Relaxed structures from a DFT study of one Ir atom on free-standing monolayer 1H-MoS2 with O in place of one S of the upper face

They can include metastable forms and reference structures, such as a clean host or a free molecule. Learned potentials proposed many of the starting structures, and made any amorphous part.

A slab (IrMo27OS53, net moment 3 μB), relaxed in r2SCAN+rVV10:
82
Lattice="14.2758 8.2421 0 -14.2758 8.2421 0 0 0 17" pbc="T T F"
S 11.08 7.551 6.275
S -14.11 8.178 7.331
S -4.731 2.772 7.405
S -1.432 13.635 7.369
S -4.877 13.657 7.407
S 1.635 2.766 7.541
S 4.775 2.76 7.537
S -1.594 2.878 7.492
S -9.466 5.474 7.516
S -6.329 5.509 7.544
S 6.302 5.499 7.541
S -3.166 5.564 7.542
S -10.977 8.232 7.456
S -7.886 8.248 7.53
S -4.742 8.254 7.543
S 7.824 8.276 7.544
S -6.359 10.972 7.516
S -3.164 10.966 7.497
S 0.044 10.951 7.522
S 3.193 10.964 7.55
S 1.678 13.683 7.457
S 0.031 5.54 7.559
S 3.174 5.5 7.577
S -1.565 8.245 7.561
S 1.596 8.242 7.578
S 4.721 8.235 7.579
S 6.319 10.967 7.567
Mo 11.246 9.221 7.654
Mo -3.134 14.601 8.726
Mo 0.096 14.628 8.946
Ir -0.902 1.151 9.013
Mo -11.053 6.409 9.041
Mo 7.92 6.427 9.044
Mo -12.567 9.049 8.995
Mo -4.76 11.906 9.033
Mo -1.559 11.916 9.02
Mo -6.355 3.67 9.09
Mo -3.247 3.747 9.081
Mo 0.019 3.737 9.117
Mo 3.2 3.654 9.111
Mo -7.913 6.422 9.087
Mo -4.748 6.436 9.108
Mo -1.57 6.423 9.124
Mo 1.596 6.421 9.141
Mo 4.746 6.409 9.134
Mo 6.279 9.145 9.149
Mo -9.47 9.158 9.08
Mo -6.322 9.169 9.097
Mo -3.159 9.174 9.096
Mo 0.01 9.166 9.118
Mo 3.163 9.16 9.139
Mo 9.259 9.288 9.142
Mo -7.918 11.904 9.091
Mo 1.615 11.909 9.077
Mo 4.759 11.911 9.104
S 11.307 8.378 9.94
O -14.029 8.146 10.095
S -1.578 13.861 10.443
S 9.644 5.582 10.466
S 1.603 2.667 10.62
S -1.571 2.769 10.627
S -9.509 5.512 10.638
S -6.354 5.501 10.649
S 6.384 5.49 10.641
S -11.06 8.216 10.624
S -6.308 11.019 10.638
S -3.154 11.047 10.606
S -0.007 11.04 10.629
S 1.595 13.776 10.592
S -4.797 2.823 10.689
S -3.174 5.521 10.677
S 0.018 5.511 10.702
S 3.178 5.469 10.69
S -7.903 8.249 10.652
S 4.719 8.228 10.712
S 7.873 8.18 10.725
S -4.742 8.269 10.663
S -1.585 8.267 10.672
S 1.577 8.259 10.697
S -9.488 10.98 10.654
S 3.167 11.017 10.67
S 6.335 11.014 10.668

A slab (IrMo27OS53, net moment 3 μB), relaxed in r2SCAN+rVV10:
82
Lattice="14.2758 8.2421 0 -14.2758 8.2421 0 0 0 17" pbc="T T F"
S -13.942 8.193 6.771
S 7.603 8.081 6.935
S 10.71 8.109 6.922
S -10.828 8.161 6.882
S 1.718 2.768 6.964
S -1.508 2.872 6.962
S -9.406 5.435 6.984
S -6.259 5.441 7.023
S 6.241 5.403 7.012
S 3.151 5.499 7.011
S -3.123 5.636 6.954
S 0.042 5.596 6.98
S -7.798 8.188 6.997
S 4.636 8.217 7.022
S -4.698 8.27 7.028
S -1.558 8.319 7.024
S 1.558 8.297 7.017
S -9.464 10.942 6.992
S 6.362 10.949 7.026
S -6.329 10.952 7.017
S -3.146 11.04 7.03
S 3.183 10.997 7.013
S -0.001 11.058 7.016
S -4.871 13.67 7.016
S 1.663 13.716 6.955
S -1.574 13.85 7.007
S 9.597 10.886 7.085
Ir -0.613 1.214 8.394
Mo -12.357 9.032 8.427
Mo 3.228 3.643 8.545
Mo 0.095 3.796 8.526
Mo -10.983 6.384 8.507
Mo 10.972 6.38 8.55
Mo -9.389 9.091 8.54
Mo 11.34 9.689 8.529
Mo 0.142 14.748 8.465
Mo -3.099 3.943 8.567
Mo 7.766 6.316 8.581
Mo -7.842 6.366 8.564
Mo -4.697 6.438 8.585
Mo 4.693 6.378 8.584
Mo -1.545 6.485 8.578
Mo 1.584 6.461 8.575
Mo 9.044 8.868 8.571
Mo -6.286 9.14 8.583
Mo 6.199 9.1 8.588
Mo -3.132 9.21 8.59
Mo 0.004 9.231 8.584
Mo 3.118 9.18 8.586
Mo -7.937 11.839 8.575
Mo -4.778 11.883 8.582
Mo 1.612 11.945 8.557
Mo 4.791 11.883 8.568
Mo 7.963 11.856 8.579
Mo -1.565 12.006 8.567
O -13.852 8.193 9.558
S 1.67 2.671 10.037
S -1.468 2.77 10.091
S -6.277 5.446 10.131
S 9.43 5.446 10.129
S -9.453 5.469 10.108
S 0.043 5.542 10.14
S 3.139 5.461 10.13
S -10.943 8.172 10.102
S -7.842 8.189 10.131
S -4.705 8.268 10.148
S -1.553 8.311 10.148
S 1.555 8.288 10.15
S -9.497 10.919 10.115
S 9.606 10.879 10.052
S -6.338 10.955 10.146
S 3.172 11.026 10.131
S 6.353 10.964 10.133
S -3.133 11.059 10.135
S 0.007 11.086 10.127
S 1.637 13.809 10.07
S -1.524 13.929 10.052
S 6.242 5.395 10.151
S -3.114 5.617 10.203
S 7.623 8.083 10.229
S 10.767 8.127 10.164
S 4.634 8.214 10.155

A slab (IrMo27OS53, net moment 3 μB), relaxed in r2SCAN+rVV10:
82
Lattice="14.2758 8.2421 0 -14.2758 8.2421 0 0 0 17" pbc="T T F"
S 13.544 7.833 5.876
Ir 0.517 0.315 7.391
S 4.731 2.745 7.926
S -4.757 2.777 7.896
S -1.576 2.772 7.889
S -9.529 5.514 7.932
S -6.352 5.518 7.919
S -3.17 5.509 7.916
S -0.002 5.496 7.931
S 3.154 5.472 7.922
S 6.34 5.505 7.892
S 9.528 5.515 7.856
S 1.59 8.245 7.918
S -7.972 8.259 7.923
S -4.762 8.257 7.908
S -1.583 8.254 7.911
S 4.757 8.253 7.908
S 7.947 8.267 7.884
S 11.156 8.295 7.852
S -6.351 11.001 7.892
S -3.156 11.013 7.884
S 0.014 10.997 7.896
S 3.174 11.006 7.916
S 6.344 11.008 7.911
S -1.527 13.778 7.852
S 1.6 13.756 7.889
S 1.485 2.616 7.987
S -11.277 8.242 7.988
Mo -1.464 0.913 9.349
Mo 0.046 14.783 9.349
Mo 7.95 6.429 9.429
Mo 11.146 6.449 9.382
Mo 9.554 9.18 9.434
Mo -4.746 11.935 9.429
Mo -1.561 11.947 9.433
Mo 3.151 3.647 9.49
Mo -6.342 3.677 9.467
Mo -3.17 3.664 9.462
Mo -0.027 3.667 9.503
Mo 6.342 3.676 9.453
Mo -7.942 6.429 9.481
Mo -4.758 6.427 9.471
Mo -1.588 6.426 9.476
Mo 1.584 6.413 9.48
Mo 4.758 6.414 9.457
Mo -9.553 9.169 9.491
Mo -6.354 9.177 9.458
Mo -3.169 9.187 9.455
Mo 0.001 9.175 9.466
Mo 3.174 9.172 9.47
Mo 6.359 9.167 9.455
Mo 1.576 11.929 9.462
Mo 4.759 11.917 9.476
Mo 3.151 14.649 9.503
Mo 1.528 0.896 9.679
O 14.253 8.244 10.513
S 11.211 8.267 10.941
S -1.523 13.84 10.941
S -4.748 2.745 11.013
S -1.581 2.669 11.001
S 4.76 2.763 11.03
S -9.515 5.495 11.045
S -6.343 5.509 11.028
S -3.172 5.496 11.027
S -0.012 5.518 11.044
S 3.181 5.496 11.026
S 6.367 5.514 10.999
S 9.565 5.537 10.964
S 4.772 8.249 11.014
S -7.937 8.27 11.027
S -4.758 8.273 11.014
S -1.593 8.271 11.021
S 1.587 8.257 11.027
S 7.971 8.251 10.993
S -6.33 11.021 11
S -3.157 11.042 10.992
S -0.009 11.022 11.012
S 3.161 11.011 11.026
S 6.354 10.99 11.022
S 1.508 13.802 11
S 1.555 2.788 11.124
S -11.096 8.216 11.124

A slab (IrMo27OS53, net moment 3 μB), relaxed in r2SCAN+rVV10:
82
Lattice="14.2758 8.2421 0 -14.2758 8.2421 0 0 0 17" pbc="T T F"
S -0.001 0.021 6.286
S -1.594 2.749 6.438
S -4.767 2.76 6.442
S 6.325 5.493 6.445
S 9.493 5.492 6.41
S -4.773 8.238 6.448
S -1.598 8.239 6.441
S 4.743 8.248 6.445
S 7.918 8.249 6.43
S 11.086 8.263 6.391
S -6.367 10.987 6.444
S -3.186 10.986 6.425
S -0.007 10.984 6.427
S 3.157 10.995 6.44
S 6.336 10.994 6.442
S -1.594 13.728 6.38
S 1.569 13.737 6.406
S 4.752 13.737 6.441
S 1.584 2.704 6.534
S 4.732 2.76 6.473
S -6.357 5.501 6.452
S -3.182 5.486 6.453
S -0.005 5.485 6.459
S 3.152 5.486 6.468
S -7.952 8.248 6.458
S 1.576 8.236 6.451
S -11.134 8.257 6.473
Mo 11.099 6.418 7.941
Mo 12.713 9.119 7.919
Mo -0.035 14.709 7.902
Mo -3.177 3.648 8.008
Mo -0.021 3.657 8.03
Mo 6.336 3.669 8.014
Mo -7.946 6.413 8.011
Mo -4.767 6.408 8.009
Mo -1.6 6.413 8.004
Mo 1.573 6.415 8.02
Mo 4.75 6.422 8.006
Mo 7.925 6.416 7.983
Mo -12.781 9.073 8.004
Mo -9.528 9.179 8.023
Mo -6.355 9.159 8.006
Mo -3.183 9.164 7.994
Mo -0.013 9.163 7.995
Mo 3.158 9.168 8.002
Mo 6.338 9.162 7.995
Mo 9.516 9.16 7.98
Mo -4.766 11.911 7.981
Mo -1.594 11.917 7.968
Mo 1.561 11.921 7.986
Mo 4.746 11.906 7.997
Mo 7.921 11.907 8.002
Mo 3.151 14.637 7.993
Mo 3.17 3.675 8.058
O -0.089 16.429 8.99
S -1.578 2.662 9.547
S 9.529 5.51 9.523
S 7.937 8.244 9.543
S 11.141 8.232 9.508
S -3.174 11.01 9.537
S -0.022 11.007 9.539
S -1.578 13.785 9.497
S 1.512 13.792 9.518
S 4.761 2.753 9.588
S -6.355 5.493 9.563
S -3.179 5.483 9.563
S -0.031 5.511 9.572
S 3.179 5.535 9.582
S 6.348 5.51 9.556
S -11.105 8.206 9.573
S -7.935 8.244 9.569
S -4.762 8.247 9.558
S -1.601 8.252 9.554
S 1.57 8.258 9.562
S 4.752 8.258 9.556
S -6.339 10.999 9.556
S 3.146 11.008 9.551
S 6.334 10.989 9.555
S 9.51 10.977 9.553
S 4.74 13.727 9.556
S 1.556 2.983 9.772
Ir 1.713 1.073 10.714

A slab (IrMo27OS53, net moment 3 μB), relaxed in r2SCAN+rVV10:
82
Lattice="14.2758 8.2421 0 -14.2758 8.2421 0 0 0 17" pbc="T T F"
S -0.025 16.455 6.398
S 11.094 8.256 6.535
S -1.606 13.698 6.511
S 1.566 13.712 6.526
S -1.593 2.76 6.579
S -6.36 5.5 6.589
S -3.182 5.482 6.603
S 0.005 5.472 6.631
S 6.326 5.479 6.598
S -4.783 8.23 6.6
S -1.601 8.216 6.595
S 1.572 8.211 6.608
S 4.744 8.239 6.585
S 7.919 8.238 6.565
S -11.091 8.252 6.568
S -7.97 8.259 6.622
S -6.371 10.975 6.6
S -3.192 10.963 6.57
S -0.016 10.958 6.561
S 3.156 10.975 6.568
S 6.331 10.99 6.57
S 9.493 10.99 6.566
S -4.782 13.72 6.552
S 4.755 13.731 6.565
S 4.704 2.765 6.689
S 3.158 5.457 6.678
S 1.613 2.743 6.79
Mo -0.042 14.663 8.032
Mo -3.206 3.626 8.136
Mo -7.954 6.404 8.147
Mo 7.932 6.41 8.126
Mo -12.809 9.009 8.068
Mo -3.186 9.147 8.145
Mo 12.728 9.119 8.054
Mo -0.018 9.15 8.144
Mo 3.158 9.162 8.143
Mo 6.341 9.163 8.128
Mo 9.511 9.156 8.115
Mo -4.762 11.9 8.129
Mo -1.598 11.897 8.107
Mo 1.56 11.901 8.108
Mo 4.738 11.903 8.125
Mo 7.913 11.901 8.133
Mo -3.173 14.644 8.078
Mo 3.146 14.638 8.1
Mo -0.079 3.636 8.192
Mo -4.775 6.399 8.153
Mo -1.597 6.398 8.165
Mo 1.577 6.411 8.202
Mo 4.769 6.434 8.163
Mo -9.553 9.151 8.204
Mo -6.361 9.15 8.165
Mo -7.923 11.902 8.178
Mo 3.198 3.706 8.342
O -0.056 16.392 9.162
S 11.149 8.229 9.634
S -1.579 13.762 9.633
S 1.521 13.763 9.634
S -6.367 5.481 9.7
S -3.194 5.461 9.703
S -0.029 5.479 9.736
S 6.369 5.513 9.712
S -11.209 8.2 9.676
S -7.947 8.218 9.727
S -4.767 8.23 9.711
S -1.603 8.24 9.708
S 7.938 8.243 9.678
S 1.569 8.271 9.72
S 4.764 8.278 9.701
S -6.321 10.988 9.714
S -3.172 10.995 9.683
S -0.019 11 9.677
S 3.143 11.006 9.682
S 6.325 10.991 9.686
S 9.492 10.965 9.689
S -4.739 13.746 9.665
S 4.717 13.731 9.681
S -1.584 2.664 9.754
S 3.212 5.621 9.769
S -9.445 10.966 9.779
Ir 0.56 1.831 10.214
S 2.107 3.182 10.602

A slab (IrMo27OS53, net moment 3 μB), relaxed in r2SCAN+rVV10:
82
Lattice="14.2758 8.2421 0 -14.2758 8.2421 0 0 0 17" pbc="T T F"
S -13.752 7.946 6.567
Ir -1.338 0.788 7.013
S -1.556 3.067 7.008
S 10.858 8.07 7.009
S 1.621 2.753 7.101
S -10.928 8.206 7.08
S 1.713 13.615 7.08
S -1.565 13.717 7.102
S -9.4 5.436 7.159
S 6.296 5.446 7.216
S -6.259 5.452 7.247
S 3.17 5.492 7.203
S 0.029 5.612 7.19
S -3.162 5.685 7.193
S -7.855 8.209 7.194
S 4.739 8.214 7.238
S 7.782 8.151 7.192
S -4.737 8.288 7.239
S -1.562 8.323 7.216
S 1.608 8.271 7.213
S -9.494 10.971 7.171
S -6.351 10.97 7.214
S -3.164 11.006 7.203
S 0.036 10.991 7.171
S 3.248 10.952 7.194
S 6.433 10.95 7.247
S -4.837 13.666 7.19
S -4.567 2.646 7.362
Mo -12.669 9.035 8.51
Mo 0.127 14.707 8.512
Mo -11.024 6.373 8.646
Mo 3.169 3.616 8.711
Mo 0.04 3.738 8.685
Mo -9.469 9.131 8.713
Mo -1.539 11.945 8.711
Mo 1.642 11.888 8.713
Mo -3.209 14.593 8.685
Mo -2.651 1.542 8.801
Mo -6.267 3.627 8.814
Mo -3.078 3.994 8.827
Mo 7.856 6.348 8.783
Mo -7.876 6.383 8.76
Mo 1.604 6.441 8.766
Mo 4.733 6.37 8.786
Mo -4.731 6.479 8.812
Mo -1.562 6.521 8.783
Mo 9.289 8.923 8.826
Mo 6.309 9.113 8.811
Mo -6.334 9.165 8.783
Mo -3.143 9.214 8.786
Mo 0.03 9.208 8.767
Mo 3.181 9.158 8.783
Mo -7.951 11.868 8.767
Mo -4.768 11.888 8.766
Mo 4.818 11.884 8.759
O -14.054 8.121 9.51
S 1.532 2.592 10.166
S -11.141 8.217 10.17
S 1.598 13.793 10.171
S -1.47 13.874 10.167
S -4.644 2.689 10.318
S -1.516 2.898 10.348
S 3.144 5.425 10.314
S 6.295 5.424 10.346
S -9.5 5.493 10.284
S -6.311 5.478 10.348
S 0.034 5.524 10.3
S 11.02 8.12 10.347
S -7.93 8.219 10.315
S -1.542 8.335 10.346
S 1.593 8.265 10.336
S -9.553 10.937 10.294
S -6.354 10.986 10.336
S 3.202 11.012 10.315
S 6.384 10.981 10.347
S -3.118 11.062 10.314
S 0.036 11.059 10.294
S -4.759 13.706 10.301
S -3.131 5.702 10.433
S 7.782 8.117 10.432
S 4.713 8.205 10.355
S -4.743 8.315 10.356
